Relaxed structures from a DFT study of these cases:
- tetrakis(dimethylamido)hafnium adsorbed on a full inhibitor layer of pyridine (bound by pyridine → C5H4N* + ½ H2; 4.6 per nm²) on bare Mo(110)
- the reaction Hf(NMe2)4 → C8H23HfN4* + H* (by C-H scission; Hf(NMe2)4 = tetrakis(dimethylamido)hafnium) at a full inhibitor layer of pyridine (bound by pyridine → C5H4N* + ½ H2; 4.6 per nm²) on bare Mo(110)
- the reaction [C5H4N]* + Hf(NMe2)4 → NMe2* + [C5H4N]Hf(NMe2)3* (Hf(NMe2)4 = tetrakis(dimethylamido)hafnium) at a full inhibitor layer of pyridine (bound by pyridine → C5H4N* + ½ H2; 4.6 per nm²) on bare Mo(110)
- the reaction Hf(NMe2)4 → Hf(NMe2)3* + NMe2* (Hf(NMe2)4 = tetrakis(dimethylamido)hafnium) at a full inhibitor layer of pyridine (bound by pyridine → C5H4N* + ½ H2; 4.6 per nm²) on bare Mo(110)
- tetrakis(dimethylamido)hafnium adsorbed on a full inhibitor layer of pyridine (bound by pyridine → C5H4N* + ½ H2; 4.6 per nm²), less one molecule per cell, on bare Mo(110)
- the reaction Hf(NMe2)4 → C8H23HfN4* + H* (by C-H scission; Hf(NMe2)4 = tetrakis(dimethylamido)hafnium) at a full inhibitor layer of pyridine (bound by pyridine → C5H4N* + ½ H2; 4.6 per nm²), less one molecule per cell, on bare Mo(110)
- the reaction [C5H4N]* + Hf(NMe2)4 → NMe2* + [C5H4N]Hf(NMe2)3* (Hf(NMe2)4 = tetrakis(dimethylamido)hafnium) at a full inhibitor layer of pyridine (bound by pyridine → C5H4N* + ½ H2; 4.6 per nm²), less one molecule per cell, on bare Mo(110)
- the reaction Hf(NMe2)4 → Hf(NMe2)3* + NMe2* (Hf(NMe2)4 = tetrakis(dimethylamido)hafnium) at a full inhibitor layer of pyridine (bound by pyridine → C5H4N* + ½ H2; 4.6 per nm²), less one molecule per cell, on bare Mo(110)

They can include metastable forms and reference structures, such as a clean host or a free molecule. Learned potentials proposed many of the starting structures, and made any amorphous part.

A slab (C30H24Mo88N6), relaxed in r2SCAN+rVV10 with the first 44 atoms held:
148
Lattice="12.9631 0 0 -6.1003 11.8623 0 0 0 25" pbc="T T F"
Mo 6.482 0 6
Mo 9.15 0.539 6
Mo 11.819 1.078 6
Mo 1.525 1.618 6
Mo 4.194 2.157 6
Mo 6.863 2.696 6
Mo 9.532 3.235 6
Mo -0.762 3.774 6
Mo 1.906 4.314 6
Mo 4.575 4.853 6
Mo 7.244 5.392 6
Mo -3.05 5.931 6
Mo -0.381 6.47 6
Mo 2.288 7.01 6
Mo 4.957 7.549 6
Mo 7.625 8.088 6
Mo -2.669 8.627 6
Mo 0 9.166 6
Mo 2.669 9.706 6
Mo 5.338 10.245 6
Mo -4.957 10.784 6
Mo -2.288 11.323 6
Mo 0 0 8.223
Mo 2.669 0.539 8.223
Mo 5.338 1.078 8.223
Mo 8.007 1.618 8.223
Mo 10.676 2.157 8.223
Mo 0.381 2.696 8.223
Mo 3.05 3.235 8.223
Mo 5.719 3.774 8.223
Mo 8.388 4.314 8.223
Mo -1.906 4.853 8.223
Mo 0.763 5.392 8.223
Mo 3.431 5.931 8.223
Mo 6.1 6.47 8.223
Mo 8.769 7.01 8.223
Mo -1.525 7.549 8.223
Mo 1.144 8.088 8.223
Mo 3.813 8.627 8.223
Mo 6.482 9.166 8.223
Mo -3.813 9.706 8.223
Mo -1.144 10.245 8.223
Mo 1.525 10.784 8.223
Mo 4.194 11.323 8.223
Mo 11.795 1.096 10.425
Mo 1.538 1.591 10.45
Mo 4.183 2.172 10.446
Mo 6.907 2.676 10.425
Mo -0.744 3.752 10.428
Mo 4.58 4.852 10.444
Mo 2.27 7.014 10.436
Mo 4.965 7.522 10.447
Mo 2.682 9.681 10.418
Mo 9.144 0.519 10.475
Mo 9.55 3.255 10.487
Mo 1.908 4.307 10.469
Mo 7.263 5.386 10.478
Mo -3.03 5.96 10.457
Mo -0.377 6.443 10.463
Mo 7.611 8.114 10.472
Mo -2.677 8.639 10.463
Mo 0.01 9.177 10.488
Mo 5.336 10.246 10.46
Mo -4.967 10.801 10.454
Mo -2.312 11.3 10.519
Mo 0.347 11.856 10.453
Mo 12.904 0.002 12.569
Mo 2.636 0.552 12.615
Mo 5.351 1.057 12.604
Mo 7.995 1.672 12.606
Mo 10.692 2.173 12.626
Mo 0.374 2.729 12.58
Mo 3.073 3.191 12.609
Mo 5.73 3.734 12.613
Mo 8.305 4.261 12.641
Mo 0.792 5.397 12.616
Mo 3.421 5.879 12.601
Mo -1.445 7.624 12.645
Mo 1.195 8.083 12.619
Mo 3.827 8.663 12.575
Mo 6.471 9.155 12.607
Mo 4.178 11.357 12.615
Mo -1.982 4.872 12.731
Mo 6.045 6.509 12.656
Mo 8.724 6.953 12.674
Mo -1.157 10.239 12.734
Mo 1.573 10.801 12.686
Mo -3.828 9.541 12.876
C 6.863 0.224 14.235
C -1.21 3.332 14.235
C 3.204 10.166 14.238
C 7.443 10.476 14.227
N -0.055 4.174 14.268
C 4.517 4.392 14.258
N 4.789 5.794 14.341
C -2.492 6.25 14.273
N 2.202 9.147 14.271
N -4.682 11.638 14.269
N -0.56 11.581 14.379
N 9.138 6.539 14.651
C -1.457 7.138 14.785
C 8.832 7.851 14.943
C -1.762 8.529 14.927
C -3.165 8.905 15.027
H -0.527 6.717 15.145
H 8.421 1.335 15.247
C 7.399 0.975 15.33
H 2.1 1.4 15.382
H 3.915 2.673 15.411
C 4.023 3.752 15.435
H 1.431 5.069 15.428
H 1.031 7.881 15.447
H 7.845 7.999 15.356
H -1.029 9.179 15.397
H 6.137 9.25 15.433
C 1.516 0.49 15.453
H 10.414 2.176 15.469
C 11.299 2.806 15.486
C 0.55 4.436 15.485
C 4.507 6.468 15.506
H 4.715 7.533 15.48
C 1.764 8.677 15.498
C 6.806 10.105 15.456
C 3.675 10.648 15.5
H 4.434 11.424 15.482
H -2.231 11.364 15.598
C -1.243 11.803 15.553
H -3.425 9.738 15.675
C 6.685 1.193 16.479
C 0.934 0.091 16.614
C 5.388 0.641 16.597
C 3.796 4.448 16.596
C 4.028 5.845 16.623
C 6.983 10.791 16.621
C -1.047 3.09 16.669
C 0.089 3.938 16.663
C 2.215 9.16 16.683
C 3.202 10.179 16.69
H 7.114 1.769 17.29
H 1.065 0.695 17.503
H 4.802 0.769 17.498
H 3.462 3.931 17.488
H 3.848 6.43 17.515
H 6.477 10.476 17.526
H 11.54 2.681 17.599
H 0.608 4.194 17.578
H 1.819 8.751 17.603
H 3.57 10.58 17.627
